Relaxed structures from a DFT study of these cases:
- As in place of one Ir atom 0.3 Å below the Al/Ir-terminated IrAl(110) surface
- As in place of one Ir atom 2.3 Å below the Al/Ir-terminated IrAl(110) surface
- As in place of one Ir atom 4.4 Å below the Al/Ir-terminated IrAl(110) surface

They can include metastable forms, forms that only their symmetry keeps from distorting, and reference structures, such as a clean host or a free molecule. Many lattices were held, and may come from another functional. Learned potentials proposed many of the starting structures, and made any amorphous part.

A slab (24 Al, 1 As and 23 Ir atoms), relaxed in rev-vdW-DF2 with the first 16 atoms held:
48
Lattice="7.3646 0 0 -2.4549 6.9434 0 0 0 24.1" pbc="T T F"
Al 3.682 0 5.5
Ir 6.137 0.868 5.5
Al 1.227 1.736 5.5
Ir 3.682 2.604 5.5
Al -1.227 3.472 5.5
Ir 1.227 4.34 5.5
Al 3.682 5.207 5.5
Ir -1.227 6.075 5.5
Al 0 0 7.626
Ir 2.455 0.868 7.626
Al 4.91 1.736 7.626
Ir 0 2.604 7.626
Al 2.455 3.472 7.626
Ir 4.91 4.34 7.626
Al 0 5.207 7.626
Ir 2.455 6.075 7.626
Al 1.223 1.739 9.738
Ir 3.688 2.61 9.744
Al 6.133 3.474 9.744
Al 3.686 5.205 9.749
Ir -1.231 6.068 9.745
Al 1.235 6.938 9.741
Ir 6.138 0.866 9.752
Ir 1.229 4.339 9.752
Ir 2.457 0.868 11.826
Al 4.907 1.736 11.89
Ir -0.009 2.611 11.857
Al 2.464 3.472 11.891
Ir 4.911 4.339 11.873
Al 0 5.21 11.89
Ir 2.462 6.071 11.876
Al -2.451 6.936 11.891
Ir 6.16 0.885 13.946
Ir 1.221 4.316 13.947
Al 3.677 0.006 14.006
Al 1.246 1.725 13.975
Ir 3.711 2.631 13.965
Ir -1.24 6.043 13.965
Al 6.094 3.505 14.146
Al 3.747 5.165 14.174
Ir 2.415 0.901 15.999
Ir 2.423 6.101 16.015
Ir 0.002 2.607 16.1
Al 4.857 1.716 16.244
Al 2.463 3.518 16.192
Al 0.005 5.269 16.245
Al 4.872 6.926 16.192
As 5.912 3.635 17.734

A slab (24 Al, 1 As and 23 Ir atoms), relaxed in rev-vdW-DF2 with the first 16 atoms held:
48
Lattice="7.3646 0 0 -2.4549 6.9434 0 0 0 24.1" pbc="T T F"
Al 3.682 0 5.5
Ir 6.137 0.868 5.5
Al 1.227 1.736 5.5
Ir 3.682 2.604 5.5
Al -1.227 3.472 5.5
Ir 1.227 4.34 5.5
Al 3.682 5.207 5.5
Ir -1.227 6.075 5.5
Al 0 0 7.626
Ir 2.455 0.868 7.626
Al 4.91 1.736 7.626
Ir 0 2.604 7.626
Al 2.455 3.472 7.626
Ir 4.91 4.34 7.626
Al 0 5.207 7.626
Ir 2.455 6.075 7.626
Al 3.676 0.001 9.74
Al 1.23 1.73 9.74
Al -1.224 3.462 9.728
Al 3.672 5.207 9.728
Ir 6.131 0.864 9.759
Ir 3.686 2.608 9.755
Ir 1.226 4.332 9.759
Ir -1.232 6.069 9.755
Ir 4.899 4.325 11.84
Al 7.358 0.002 11.882
Ir 2.463 0.88 11.868
Al 4.882 1.732 11.924
Ir -0.007 2.587 11.861
Al 2.46 3.445 11.923
Al 0.004 5.202 11.882
Ir 2.441 6.064 11.861
Ir -1.243 6.053 13.92
Ir 6.097 0.827 13.977
Al 6.079 3.491 13.956
Ir 1.202 4.288 13.977
Al 3.72 5.16 13.955
Al 1.144 1.733 14.08
Ir 3.66 2.574 14.107
Al 1.252 6.863 14.078
Ir 2.357 0.725 16.006
Ir -0.458 2.699 16.071
Ir 2.701 5.674 16.072
Al 7.339 0.047 16.208
Al 0.054 5.197 16.208
Al 4.795 1.214 16.393
Al 2.002 3.186 16.397
As 4.543 3.823 16.621

A slab (24 Al, 1 As and 23 Ir atoms), relaxed in rev-vdW-DF2 with the first 16 atoms held:
48
Lattice="7.3646 0 0 -2.4549 6.9434 0 0 0 24.1" pbc="T T F"
Al 3.682 0 5.5
Ir 6.137 0.868 5.5
Al 1.227 1.736 5.5
Ir 3.682 2.604 5.5
Al -1.227 3.472 5.5
Ir 1.227 4.34 5.5
Al 3.682 5.207 5.5
Ir -1.227 6.075 5.5
Al 0 0 7.626
Ir 2.455 0.868 7.626
Al 4.91 1.736 7.626
Ir 0 2.604 7.626
Al 2.455 3.472 7.626
Ir 4.91 4.34 7.626
Al 0 5.207 7.626
Ir 2.455 6.075 7.626
Al 1.226 1.731 9.741
Al -1.224 3.477 9.74
Al 3.686 5.211 9.741
Ir -1.227 6.076 9.718
Al 1.224 6.938 9.74
Ir 6.129 0.874 9.765
Ir 3.682 2.604 9.767
Ir 1.238 4.333 9.768
Al 7.351 0.01 11.885
Ir 2.444 0.852 11.863
Al 4.872 1.763 11.927
Ir 0.002 2.604 11.875
Al 2.503 3.438 11.948
Ir 4.922 4.356 11.863
Al 0.008 5.203 11.882
Ir 2.456 6.075 11.875
Ir 6.088 0.905 13.983
Al 1.19 1.716 14.034
Al -1.158 3.513 14.026
Ir 1.257 4.32 13.968
Al 3.69 5.252 14.034
Ir -1.244 6.089 13.965
Al 1.214 6.867 14.026
As 3.751 2.557 14.513
Ir 2.512 0.916 16.061
Ir 0.01 2.605 16.064
Ir 4.886 4.273 16.06
Ir 2.46 6.07 16.065
Al -0.011 5.218 16.292
Al -2.429 6.927 16.28
Al 5.077 1.62 16.711
Al 2.32 3.569 16.657

A slab (24 Al, 1 As and 23 Ir atoms), relaxed in rev-vdW-DF2 with the first 16 atoms held:
48
Lattice="7.3646 0 0 -2.4549 6.9434 0 0 0 24.1" pbc="T T F"
Al 3.682 0 5.5
Ir 6.137 0.868 5.5
Al 1.227 1.736 5.5
Ir 3.682 2.604 5.5
Al -1.227 3.472 5.5
Ir 1.227 4.34 5.5
Al 3.682 5.207 5.5
Ir -1.227 6.075 5.5
Al 0 0 7.626
Ir 2.455 0.868 7.626
Al 4.91 1.736 7.626
Ir 0 2.604 7.626
Al 2.455 3.472 7.626
Ir 4.91 4.34 7.626
Al 0 5.207 7.626
Ir 2.455 6.075 7.626
Al 3.677 0.003 9.738
Al 1.232 1.732 9.738
Al -1.224 3.469 9.746
Al 3.679 5.209 9.746
Ir 6.137 0.867 9.769
Ir 3.694 2.621 9.753
Ir 1.227 4.339 9.769
Ir -1.24 6.058 9.753
Al 4.97 1.774 11.901
Ir 0.033 2.58 11.893
Al 2.471 3.54 11.901
Ir 4.911 4.341 11.892
Al -0.014 5.138 11.901
Ir 2.422 6.099 11.894
Al 4.849 6.906 11.901
As 2.455 0.867 12.07
Ir 6.138 0.868 13.984
Ir 3.666 2.58 13.964
Ir 1.228 4.339 13.984
Ir -1.209 6.101 13.963
Al 6.128 3.479 14.088
Al 3.693 5.201 14.088
Al 1.166 1.78 14.204
Al 1.291 6.9 14.204
Ir 2.457 0.87 16.114
Ir -0.041 2.636 16.13
Ir 4.912 4.342 16.086
Ir 2.5 6.047 16.13
Al 0.013 0.011 16.362
Al 4.9 1.729 16.361
Al 2.453 3.46 16.361
Al 0.007 5.223 16.362
